Relaxed crystal structures

Ba4As2Te (I-42d), relaxed in r2SCAN:
{"group": "I-42d", "cell": {"a": 10.183, "c": 10.121}, "sites": [["Ba", "16e", 0.0713, 0.3242, 0.9331], ["As", "8d", 0.372, 0.25, 0.125], ["Te", "4a", 0, 0, 0]]}

Ba8As3Te3 (R3), relaxed in r2SCAN:
{"group": "R3", "cell": {"a": 14.425, "c": 8.9}, "sites": [["Ba", "3a", 0, 0, 0.136], ["Ba", "3a", 0, 0, 0.5846], ["Ba", "9b", 0.8713, 0.2502, 0.5827], ["Ba", "9b", 0.7348, 0.109, 0.092], ["As", "9b", 0.8321, 0.041, 0.3823], ["Te", "9b", 0.1674, 0.4613, 0.5517]]}

Sr3LaAs2Te (C2), relaxed in r2SCAN:
{"group": "I2", "cell": {"a": 9.63, "b": 9.501, "c": 9.67, "beta": 90.07}, "sites": [["La", "4c", 0.3383, 0.936, 0.0696], ["Sr", "4c", 0.9322, 0.0821, 0.3265], ["Sr", "4c", 0.3227, 0.8266, 0.4311], ["Sr", "4c", 0.9283, 0.7002, 0.1752], ["As", "4c", 0.2537, 0.1375, 0.3658], ["As", "4c", 0.6321, 0.8913, 0.2482], ["Te", "2a", 0, 0.0128, 0], ["Te", "2b", 0.5, 0.2589, 0]]}

Th3As3Te (R3c), relaxed in r2SCAN:
{"group": "R3c", "cell": {"a": 12.742, "c": 7.904}, "sites": [["Th", "18b", 0.8223, 0.0463, 0.4167], ["As", "18b", 0.8824, 0.2705, 0.6162], ["Te", "6a", 0, 0, 0.1511]]}

BeAl4As4Te (Imm2), relaxed in r2SCAN:
{"group": "Imm2", "cell": {"a": 4.013, "b": 20.035, "c": 5.681}, "sites": [["Be", "2a", 0, 0, 0.975], ["Al", "4d", 0, 0.1974, 0.0095], ["Al", "4d", 0, 0.3946, 0.0234], ["As", "4d", 0, 0.0957, 0.7673], ["As", "4d", 0, 0.2981, 0.7601], ["Te", "2b", 0, 0.5, 0.7331]]}

Al4SiAs2Te (I-4), relaxed in r2SCAN:
{"group": "I-4", "cell": {"a": 5.815, "c": 11.625}, "sites": [["Al", "8g", 0.2347, 0.2273, 0.1354], ["As", "2a", 0, 0, 0], ["As", "2c", 0, 0.5, 0.25], ["Si", "2d", 0, 0.5, 0.75], ["Te", "2b", 0, 0, 0.5]]}

Al5SnAs3Te (Cm), relaxed in r2SCAN:
{"group": "Im", "cell": {"a": 5.847, "b": 4.175, "c": 21.004, "beta": 90.05}, "sites": [["Al", "2a", 0.977, 0, 0], ["Al", "2a", 0.0288, 0, 0.2104], ["Al", "2a", 0.0355, 0, 0.3947], ["Al", "2a", 1.0096, 0, 0.618], ["Al", "2a", 0.0312, 0, 0.8037], ["Sn", "2a", 0.7648, 0, 0.1086], ["As", "2a", 0.7686, 0, 0.3054], ["As", "2a", 0.7639, 0, 0.7133], ["As", "2a", 0.7705, 0, 0.8979], ["Te", "2a", 0.7721, 0, 0.501]]}

BeAl4SbAs3Te (Cm), relaxed in r2SCAN:
{"group": "Im", "cell": {"a": 5.782, "b": 4.083, "c": 20.39, "beta": 90.02}, "sites": [["Be", "2a", 0.978, 0, 0], ["Al", "2a", 0.0158, 0, 0.1903], ["Al", "2a", 0.0278, 0, 0.4017], ["Al", "2a", 0.0278, 0, 0.605], ["Al", "2a", 0.9772, 0, 0.8026], ["As", "2a", 0.7648, 0, 0.0929], ["Sb", "2a", 0.7585, 0, 0.2977], ["As", "2a", 0.7577, 0, 0.6981], ["As", "2a", 0.7642, 0, 0.9075], ["Te", "2a", 0.7317, 0, 0.5027]]}

Be2Al3As3Te2 (Imm2), relaxed in PBEsol:
{"group": "Imm2", "cell": {"a": 3.995, "b": 19.915, "c": 5.659}, "sites": [["Al", "2a", 0, 0, 0.035], ["Te", "4d", 0, 0.1017, 0.73], ["Al", "4d", 0, 0.2081, 0.0216], ["As", "4d", 0, 0.3071, 0.7662], ["Be", "4d", 0, 0.4028, 0.9757], ["As", "2b", 0, 0.5, 0.7784]]}

Be2Al3As3Te2 (Imm2), relaxed in r2SCAN:
{"group": "Imm2", "cell": {"a": 4.011, "b": 19.988, "c": 5.691}, "sites": [["Al", "2a", 0, 0, 0.035], ["Te", "4d", 0, 0.1017, 0.7327], ["Al", "4d", 0, 0.2078, 0.0229], ["As", "4d", 0, 0.306, 0.7661], ["Be", "4d", 0, 0.4025, 0.9736], ["As", "2b", 0, 0.5, 0.7757]]}

Be2Al3As3Te2 (R3m), relaxed in r2SCAN:
{"group": "R3m", "cell": {"a": 4.016, "c": 49.064}, "sites": [["Al", "3a", 0, 0, 0], ["Te", "3a", 0, 0, 0.0545], ["Be", "3a", 0, 0, 0.4049], ["Te", "3a", 0, 0, 0.4539], ["Be", "3a", 0, 0, 0.8048], ["As", "3a", 0, 0, 0.8502], ["Al", "3a", 0, 0, 0.1997], ["As", "3a", 0, 0, 0.2506], ["Al", "3a", 0, 0, 0.5999], ["As", "3a", 0, 0, 0.6508]]}
